Relaxed crystal structures

CuIn3Se5 (P1), relaxed in r2SCANh:
{"group": "P1", "cell": {"a": 5.787, "b": 7.111, "c": 7.129, "alpha": 80.3, "beta": 66.11, "gamma": 66.19}, "sites": [["Cu", "1a", 0, 0, 0], ["In", "1a", 0.4275, 0.3695, 0.8021], ["In", "1a", 0.6526, 0.5832, 0.1968], ["In", "1a", 0.8372, 0.8002, 0.5825], ["Se", "1a", 0.087, 0.2595, 0.1146], ["Se", "1a", 0.2759, 0.464, 0.4857], ["Se", "1a", 0.4539, 0.7035, 0.9], ["Se", "1a", 0.6566, 0.9141, 0.2899], ["Se", "1a", 0.9111, 0.093, 0.6876]]}

CuInSnSe4 (I-4), relaxed in r2SCANh:
{"group": "I-4", "cell": {"a": 5.782, "c": 11.3}, "sites": [["Cu", "2a", 0, 0, 0], ["In", "2b", 0, 0, 0.5], ["Sn", "2c", 0, 0.5, 0.25], ["Se", "8g", 0.2233, 0.2511, 0.8704]]}
